Relaxed structures from a DFT study of gaseous Ti(OMe)3; name: trimethoxotitanium

They can include metastable forms and fragments. An ion may have rearranged or come apart. Learned potentials proposed many of the starting structures.

The neutral form of Ti(OMe)3 (3 C, 9 H, 3 O and 1 Ti atoms, doublet), relaxed in ωB97X-D3(BJ):
16
pbc="F F F"
Ti 0.001 0.006 0.011
C -2.962 -1.012 0.622
O -1.665 -0.562 0.378
H -2.961 -1.797 1.399
H -3.411 -1.435 -0.295
H -3.603 -0.184 0.971
C 1.35 -0.719 -2.79
O 0.76 -0.399 -1.568
H 0.842 -1.582 -3.257
H 2.415 -0.977 -2.655
H 1.289 0.135 -3.486
C 1.611 1.728 2.164
O 0.91 0.978 1.221
H 1.511 2.808 1.954
H 2.686 1.473 2.147
H 1.226 1.539 3.182

The cation of Ti(OMe)3 (3 C, 9 H, 3 O and 1 Ti atoms, charge +1, singlet), relaxed in ωB97X-D3(BJ):
16
pbc="F F F"
Ti 0.541 -0.409 0.272
C -1.944 -1.085 2.066
O -0.735 -0.789 1.37
H -2.63 -1.616 1.391
H -2.395 -0.144 2.411
H -1.698 -1.72 2.929
C 1.558 2.547 0.558
O 1.224 1.169 0.407
H 0.894 3.002 1.307
H 1.445 3.049 -0.412
H 2.603 2.613 0.893
C 0.218 -1.334 -2.709
O 0.392 -1.045 -1.325
H 0.568 -0.481 -3.307
H -0.847 -1.527 -2.902
H 0.807 -2.23 -2.951

The anion of Ti(OMe)3 (3 C, 9 H, 3 O and 1 Ti atoms, charge -1, singlet), relaxed in ωB97X-D3(BJ):
16
pbc="F F F"
Ti -0.027 0.037 -0.03
C -2.747 -0.847 1.395
O -1.658 -0.559 0.61
H -2.701 -0.34 2.383
H -2.835 -1.937 1.596
H -3.698 -0.528 0.913
C 0.72 -1.069 -2.938
O 0.557 -0.48 -1.708
H 1.646 -1.683 -2.983
H 0.792 -0.313 -3.751
H -0.126 -1.742 -3.198
C 2.034 1.906 1.551
O 1.033 1.129 1.023
H 1.668 2.92 1.826
H 2.875 2.051 0.838
H 2.466 1.455 2.471
